Relaxed structures from a DFT study of an O vacancy near the interface of Al2O3 on Al0.25Ga0.75N(0001)

They can include metastable forms and reference structures, such as a clean host or a free molecule. Learned potentials proposed many of the starting structures, and made any amorphous part.

A periodic cell (Al142Ga112H8N150O157), relaxed in HSE06:
569
Lattice="11.037 11.47 0 -11.92 11.47 0 -0.3357 -0.4538 23.5157" pbc="T T T"
N -8.435 12.354 0.022
N 3.046 12.356 0.017
N -6.351 14.649 0.045
N 5.13 14.65 0.046
N 2.523 4 0.125
N -0.533 4.796 0.122
N -3.641 5.496 0.074
N 0.797 10.092 0.067
N 2.084 15.468 0.12
N -0.973 16.263 0.117
N -4.084 16.964 0.071
N 0.355 21.562 0.069
N 0.353 1.684 0.208
N 4.705 6.291 0.207
N -4.565 8.594 0.19
N 6.916 8.595 0.187
N -0.089 13.152 0.205
N -3.201 13.868 0.159
N 8.279 13.87 0.16
N 4.263 17.761 0.209
N 1.73 7.083 0.286
N -1.444 7.845 0.331
N -7.538 9.329 0.256
N 3.942 9.33 0.255
N -2.37 10.922 0.331
N 9.11 10.922 0.33
N -5.391 11.634 0.324
N 6.09 11.634 0.322
N 1.288 18.552 0.284
N -1.884 19.314 0.327
Al -6.753 12.928 0.733
Al 4.727 12.929 0.731
Ga -9.742 13.65 0.73
Ga 1.737 13.649 0.727
Ga -4.578 15.187 0.692
Ga 6.902 15.19 0.692
Ga -1.006 3.007 0.758
Ga 1.217 5.256 0.811
Ga -1.913 6.002 0.813
Ga -4.946 6.765 0.785
Ga -8.917 10.624 0.766
Ga 2.561 10.625 0.762
Ga -0.528 11.34 0.811
Ga -1.448 14.475 0.756
Ga -7.607 15.936 0.772
Ga 3.873 15.935 0.771
Ga 0.777 16.724 0.807
Ga -2.353 17.47 0.81
Ga -5.388 18.235 0.783
Ga -0.969 22.811 0.813
Al 3.482 7.575 0.852
Ga 0.35 8.354 0.857
Ga -2.819 9.094 0.903
Ga 8.661 9.094 0.901
Al -5.821 9.836 0.865
Al 5.66 9.837 0.864
Al -3.643 12.188 0.887
Al 7.837 12.189 0.886
Al 3.04 19.044 0.852
Ga -0.091 19.822 0.856
N -0.968 2.972 2.71
N 4.31 4.492 2.73
N -4.962 6.8 2.739
N 6.517 6.8 2.736
N 3.394 7.562 2.738
N 5.654 9.892 2.749
N -8.933 10.67 2.725
N 2.546 10.67 2.723
N -6.755 12.866 2.676
N 4.724 12.865 2.675
N -9.771 13.641 2.705
N 1.707 13.64 2.702
N -1.41 14.44 2.707
N -4.529 15.197 2.688
N 6.95 15.198 2.691
N 3.868 15.961 2.729
N 2.951 19.032 2.737
N 1.234 5.304 2.763
N -1.872 6.015 2.767
N 0.388 8.309 2.797
N -2.76 9.091 2.819
N 8.719 9.092 2.816
N -5.825 9.892 2.751
N -0.536 11.371 2.753
N 10.943 11.372 2.754
N -3.685 12.153 2.764
N 7.794 12.154 2.763
N 0.793 16.773 2.758
N -2.314 17.484 2.762
N -0.054 19.778 2.795
Ga 2.545 3.978 3.348
Al -5.423 11.654 3.341
Al 6.055 11.654 3.34
Al -8.482 12.402 3.34
Al 2.996 12.402 3.339
Ga -6.287 14.666 3.324
Ga 5.191 14.665 3.322
Ga 2.102 15.447 3.347
Ga 0.36 1.699 3.357
Ga -0.534 4.749 3.383
Ga -3.653 5.504 3.359
Ga 4.749 6.285 3.356
Al 1.678 7.046 3.378
Ga -1.415 7.808 3.385
Ga -4.532 8.58 3.408
Ga 6.948 8.579 3.407
Ga -7.616 9.367 3.351
Ga 3.863 9.368 3.351
Ga 0.804 10.118 3.4
Ga -2.321 10.891 3.396
Ga 9.158 10.89 3.394
Ga -0.082 13.169 3.356
Ga -3.191 13.947 3.355
Ga 8.288 13.947 3.355
Ga -0.976 16.218 3.381
Ga -4.094 16.974 3.358
Ga 4.305 17.754 3.355
Al 1.235 18.515 3.376
Ga -1.857 19.277 3.383
Ga 0.362 21.586 3.4
N -5.401 11.65 5.242
N 6.078 11.649 5.242
N 0.312 1.724 5.314
N -2.697 2.478 5.314
N 2.544 3.979 5.3
N -0.552 4.709 5.342
N -3.669 5.545 5.313
N -6.686 6.315 5.312
N 4.795 6.316 5.312
N 1.665 7.037 5.277
N -1.444 7.84 5.336
N -7.641 9.388 5.301
N 3.839 9.388 5.302
N -10.654 10.129 5.344
N 0.824 10.128 5.346
N -2.307 10.84 5.347
N 9.172 10.841 5.346
N -8.516 12.369 5.256
N 2.961 12.368 5.256
N -0.13 13.193 5.313
N -3.139 13.947 5.312
N -6.276 14.686 5.281
N 5.201 14.685 5.28
N 2.1 15.447 5.297
N -0.994 16.177 5.336
N -4.11 17.015 5.308
N 1.222 18.506 5.272
N -1.886 19.31 5.33
N -4.492 8.563 5.358
N 6.987 8.563 5.355
Ga 2.097 2.195 5.945
Al -0.976 2.96 5.945
Ga -4.066 3.735 5.916
Ga 4.321 4.508 5.894
Ga -1.875 6.028 5.921
Al -4.95 6.807 5.91
Al 6.533 6.806 5.912
Ga -8.053 7.582 5.917
Ga 3.431 7.583 5.918
Ga 0.348 8.329 5.938
Al -2.745 9.087 5.931
Al 8.734 9.086 5.931
Ga -5.848 9.87 5.915
Ga 5.633 9.868 5.916
Al -8.928 10.633 5.925
Al 2.551 10.633 5.925
Ga -3.635 12.153 5.926
Ga 7.843 12.152 5.924
Ga -6.744 12.902 5.902
Ga 4.733 12.9 5.901
Ga 1.653 13.664 5.946
Al -1.418 14.431 5.947
Ga -4.504 15.207 5.92
Ga 3.875 15.977 5.891
Ga -2.316 17.496 5.92
Ga -0.095 19.797 5.936
Ga -0.09 -0.08 5.962
Ga 1.223 5.256 5.951
Ga -0.532 11.391 5.963
Ga 0.778 16.724 5.951
N 4.276 4.5 7.835
N -4.944 6.808 7.797
N 6.542 6.81 7.798
N -2.722 9.101 7.828
N 8.754 9.104 7.824
N -8.908 10.612 7.825
N 2.57 10.609 7.826
N 3.829 15.967 7.833
N -0.053 -0.047 7.919
N 2.063 2.233 7.922
N -0.978 2.91 7.856
N -4.04 3.703 7.869
N 1.255 5.23 7.928
N -1.858 6.015 7.863
N -8.045 7.625 7.87
N 3.438 7.624 7.872
N 0.353 8.317 7.888
N -5.891 9.878 7.863
N 5.59 9.878 7.865
N -0.496 11.421 7.921
N -3.634 12.177 7.885
N 7.845 12.181 7.883
N -6.757 12.92 7.853
N 4.721 12.918 7.853
N 1.618 13.7 7.924
N -1.421 14.376 7.853
N -4.477 15.174 7.869
N 0.812 16.699 7.921
N -2.296 17.485 7.851
N -0.086 19.788 7.88
Ga -6.72 6.3 8.412
Ga 4.771 6.302 8.417
Ga -4.514 8.619 8.435
Ga 6.968 8.617 8.441
Ga -6.283 14.71 8.441
Ga 5.186 14.709 8.438
Al 0.334 1.696 8.535
Al -2.728 2.454 8.456
Al 2.578 3.975 8.478
Ga -0.567 4.722 8.502
Ga -3.635 5.525 8.464
Ga 1.686 7.056 8.509
Ga -1.417 7.796 8.503
Al -7.621 9.381 8.468
Al 3.862 9.381 8.47
Ga -10.665 10.094 8.532
Ga 0.813 10.098 8.536
Ga -2.282 10.889 8.499
Ga 9.197 10.888 8.494
Ga -5.417 11.665 8.501
Ga 6.063 11.665 8.501
Ga -8.521 12.395 8.508
Ga 2.956 12.394 8.507
Al -0.113 13.165 8.541
Al -3.168 13.923 8.458
Al 2.128 15.446 8.481
Ga -1.017 16.196 8.522
Ga -4.06 16.998 8.484
Ga 1.237 18.521 8.508
Ga -1.858 19.259 8.508
N -2.698 2.479 10.339
N -6.706 6.281 10.332
N 4.784 6.285 10.338
N -3.142 13.94 10.342
N 2.659 3.987 10.391
N -3.662 5.539 10.413
N -4.533 8.697 10.37
N 6.949 8.698 10.382
N -7.621 9.416 10.367
N 3.862 9.417 10.369
N -2.26 10.885 10.448
N 9.22 10.898 10.443
N -6.309 14.741 10.378
N 5.165 14.744 10.375
N 2.213 15.455 10.394
N -4.097 17.007 10.417
N -1.849 19.251 10.432
N 0.31 1.696 10.485
N -0.596 4.705 10.475
N 1.704 7.032 10.486
N -1.41 7.763 10.452
N 0.858 10.046 10.503
N -10.617 10.052 10.5
N -5.456 11.676 10.465
N 6.025 11.678 10.466
N -8.548 12.368 10.48
N 2.932 12.363 10.478
N -0.136 13.15 10.494
N -1.035 16.164 10.463
N 1.255 18.495 10.486
Ga -4.071 3.721 10.914
Ga 1.241 5.204 10.891
Ga -4.502 15.201 10.913
Ga 0.771 16.664 10.893
Al -1.017 2.94 11.037
Al 4.395 4.567 10.98
Ga -4.971 6.866 10.953
Ga 6.535 6.858 10.958
Ga -7.984 7.597 10.967
Ga 3.51 7.598 10.97
Ga -2.726 9.109 10.996
Ga 8.772 9.107 10.977
Al -5.878 9.906 10.978
Al 5.607 9.906 10.981
Ga -6.792 12.989 11.025
Ga 4.687 12.987 11.023
Ga 1.646 13.702 11.05
Al -1.459 14.421 11.03
Al 3.94 16.034 10.982
Ga 2.091 2.237 11.061
Ga 0.347 8.258 11.143
Al -8.918 10.608 11.111
Al 2.561 10.604 11.11
Ga -3.633 12.164 11.05
Ga 7.847 12.166 11.051
Ga -0.109 19.721 11.123
Ga -1.935 6.013 11.166
Ga -11.967 11.304 11.154
Ga -0.495 11.291 11.178
Ga -2.407 17.52 11.409
H -3.605 12.196 12.592
H 7.884 12.211 12.591
O 1.158 4.991 12.723
O -4.867 7.335 12.721
O 6.676 7.297 12.748
O -6.123 9.89 12.722
O 5.365 9.879 12.727
O 6.896 14.844 12.75
O -7.179 16.23 12.749
O 0.686 16.445 12.734
O -7.594 7.479 12.769
O 3.918 7.469 12.77
O -2.401 8.958 12.82
O -7.183 13.5 12.849
O 4.308 13.492 12.845
O -4.58 14.853 12.757
O 4.285 16.231 12.751
O -2.807 20.474 12.818
O -1.072 2.979 12.865
O -8.864 10.805 12.913
O 2.615 10.785 12.911
O -1.509 14.419 12.871
O 1.874 2.428 12.988
O -2.466 6.11 13.003
O 0.241 7.876 13.049
O -0.228 10.725 12.986
O 1.447 13.88 12.981
O -0.647 22.255 12.975
O -0.203 19.374 13.061
Al -3.31 7.642 13.552
Al -6.229 14.857 13.62
Al 5.251 14.86 13.622
Al 0.082 14.986 13.644
Al -3.707 19.167 13.561
Al -2.72 2.844 13.743
Al 0.509 3.562 13.666
Al -6.145 8.273 13.686
Al 5.356 8.268 13.693
Al -3.156 14.311 13.734
Al 3.999 6.03 13.801
Al 0.835 6.372 13.785
Al -7.288 10.709 13.815
Al 4.193 10.703 13.822
Al 3.533 17.508 13.792
Al 0.341 17.833 13.781
Al -0.894 9.198 13.937
Al -1.277 20.755 13.882
Al -8.595 13.649 13.983
Al 2.897 13.622 13.977
Al -10.313 11.204 14.198
Al 1.148 11.157 14.189
O -0.367 5.356 14.597
O 2.414 6.179 14.647
O -3.237 12.746 14.622
O 8.252 12.744 14.625
O -0.869 16.843 14.622
O 1.941 17.644 14.635
O -4.507 8.548 14.749
Al -2.148 5.7 14.791
O 6.976 8.564 14.757
O -6.392 11.857 14.813
O 5.102 11.857 14.811
O -7.785 15.021 14.848
O 3.711 14.992 14.845
O -6.381 6.765 14.912
O 5.127 6.765 14.908
O -7.221 9.293 14.859
O 4.265 9.285 14.865
O -2.435 18.968 14.943
O -2.453 3.949 15.048
O -1.886 7.597 14.988
O -8.842 12.196 15.012
O 2.65 12.168 15.006
Al -2.628 17.14 15.012
O 0.429 0.809 15.073
O 0.754 9.656 15.127
O -1.995 10.192 15.109
O 9.502 10.174 15.112
O -0.004 12.276 15.05
O -5.265 14.358 15.088
O 6.251 14.376 15.081
O -2.943 15.403 15.061
O 0.312 21.154 15.116
Al -1.754 11.915 15.249
Al 9.722 11.911 15.274
O 0.841 3.355 15.402
Al -4.884 12.535 15.424
Al 6.601 12.553 15.428
O 0.404 14.824 15.386
O -3.958 5.844 15.528
O -4.428 17.274 15.628
Al -3.463 9.528 15.83
Al 8.018 9.544 15.838
Al -4.97 7.229 16.002
Al 6.509 7.237 16.015
Al -3.977 4.133 16.179
Al -4.48 15.547 16.223
Al -0.123 4.741 16.328
Al 4.066 12.218 16.35
Al -0.512 16.196 16.325
Al 2.35 6.349 16.419
O -4.21 10.994 16.392
O 7.292 11.014 16.403
Al -7.415 12.221 16.353
Al 1.919 17.824 16.405
Al -7.447 9.026 16.548
Al 0.114 13.39 16.549
Al 0.546 1.934 16.562
Al 4.03 9.023 16.554
Al -7.591 15.324 16.595
Al 3.911 15.327 16.585
O -8.97 8.107 16.715
O 2.513 8.1 16.728
O -1.171 1.276 16.795
O -1.735 5.687 16.819
Al 0.987 9.109 16.774
O -1.606 12.752 16.769
O -2.166 17.153 16.848
Al 0.545 20.588 16.76
O 0.736 6.143 16.866
Al -1.834 7.467 16.906
O 0.309 17.608 16.873
O -3.493 8.166 16.977
O -5.768 12.786 17.029
O 5.709 12.792 17.027
Al -2.296 18.935 16.981
O -3.933 19.653 16.985
O -8.105 13.729 17.147
O 3.38 13.733 17.142
O -6.173 7.94 17.218
O 5.307 7.938 17.225
O 5.489 15.881 17.231
O 3.259 5.117 17.293
O -0.674 8.774 17.3
O -7.536 10.655 17.293
O 3.95 10.653 17.294
O -6.016 15.838 17.268
O 2.826 16.586 17.279
O -1.122 20.238 17.292
O -0.637 14.876 17.548
O -0.211 3.411 17.554
O -2.992 3.702 17.667
O -3.431 15.156 17.676
Al -4.754 11.736 17.918
Al 6.724 11.751 17.925
Al -2.306 13.839 17.948
Al -1.873 2.386 17.956
O -10.416 12.802 18.006
O 1.062 12.788 17.993
O -9.931 9.803 18.357
O 1.561 9.801 18.364
Al -2.403 5.244 18.558
O -3.43 12.557 18.637
Al -2.853 16.683 18.584
O 8.038 12.575 18.654
Al -8.661 13.703 18.825
Al 2.838 13.706 18.824
O -1.757 7.115 18.861
Al -6.421 7.582 18.942
Al 5.058 7.58 18.95
O -2.209 18.567 18.868
Al -1.204 9.204 18.975
Al -1.628 20.706 18.977
O -5.582 10.696 19.082
O 5.901 10.697 19.081
Al -10.397 11.389 19.104
Al 1.075 11.383 19.1
Al -6.051 16.003 19.085
Al 5.445 16.015 19.052
O 2.097 3.593 19.219
Al 2.912 5.222 19.249
O -2.801 10.011 19.221
O 8.685 10.016 19.215
Al -7.401 10.565 19.212
Al 4.079 10.565 19.211
O -0.639 10.918 19.186
O 1.665 15.058 19.212
Al 2.479 16.691 19.241
O -1.077 22.409 19.186
Al 0.268 3.366 19.339
O 4.637 5.916 19.309
O -7.751 8.728 19.256
O 3.734 8.728 19.262
Al -0.164 14.823 19.335
O 4.2 17.387 19.298
O 1.674 6.564 19.36
O 1.234 18.03 19.36
O -0.936 2.07 19.487
O -0.841 4.844 19.496
Al 1.935 8.367 19.529
O -8.532 11.988 19.47
O 2.954 11.993 19.468
O -1.37 13.526 19.477
O 4.348 14.662 19.536
O -1.28 16.302 19.498
Al 1.491 19.835 19.525
O -3.955 5.118 19.578
Al -2.081 11.853 19.568
Al 9.396 11.871 19.571
O -7.15 14.65 19.555
O -4.403 16.574 19.586
Al -0.194 6.573 19.697
Al -4.377 9.599 19.73
Al 7.108 9.6 19.725
Al -0.633 18.036 19.696
O -5.001 8.012 19.813
O 6.486 8.012 19.809
O -0.336 19.893 19.948
O 0.11 8.427 19.96
O -10.344 11.119 21.022
O 1.137 11.122 21.018
O 0.535 3.529 21.222
O 3.032 5.037 21.179
O -7.508 10.524 21.189
O 3.976 10.526 21.188
O -5.216 13.473 21.232
O 6.265 13.472 21.232
O 0.1 14.992 21.217
O 2.596 16.506 21.173
O -9.444 8.585 21.344
O 2.04 8.587 21.347
O -2.643 11.994 21.291
O 8.839 11.996 21.295
O -8.534 13.663 21.436
O 2.957 13.669 21.425
Al -6.71 14.317 21.436
Al 4.778 14.326 21.427
O -6.141 16.147 21.422
O 5.341 16.15 21.428
O -2.554 3.767 21.483
Al -3.899 5.044 21.519
O -0.679 6.285 21.46
O -4.255 9.671 21.499
O 7.232 9.669 21.494
Al 2.735 11.841 21.55
O -2.994 15.232 21.48
Al -4.342 16.509 21.529
O -1.119 17.751 21.455
O -3.474 6.842 21.61
O -6.671 7.555 21.601
O 4.812 7.556 21.599
O -1.466 9.195 21.629
Al 0.466 9.518 21.632
Al -8.748 11.838 21.557
O -3.913 18.308 21.608
O -1.902 20.665 21.626
Al 0.026 20.988 21.639
Al -0.897 4.464 21.722
Al -1.335 15.927 21.718
Al 2.227 3.553 21.756
Al -4.868 7.989 21.761
Al 6.615 7.989 21.759
Al -3.6 13.505 21.781
Al 7.881 13.509 21.781
Al 1.793 15.022 21.753
Al 4.455 5.811 21.856
Al -7.822 8.918 21.906
Al 3.661 8.921 21.905
Al 4.015 17.279 21.858
Al -1.863 7.458 22.021
Al -2.743 10.391 22.028
Al 8.74 10.392 22.028
Al -2.303 18.926 22.017
H 0.01 1.209 22.704
H -0.431 12.676 22.701
H 1.364 6.652 22.783
H -5.697 11.16 22.816
H 5.782 11.162 22.814
H 0.924 18.122 22.781
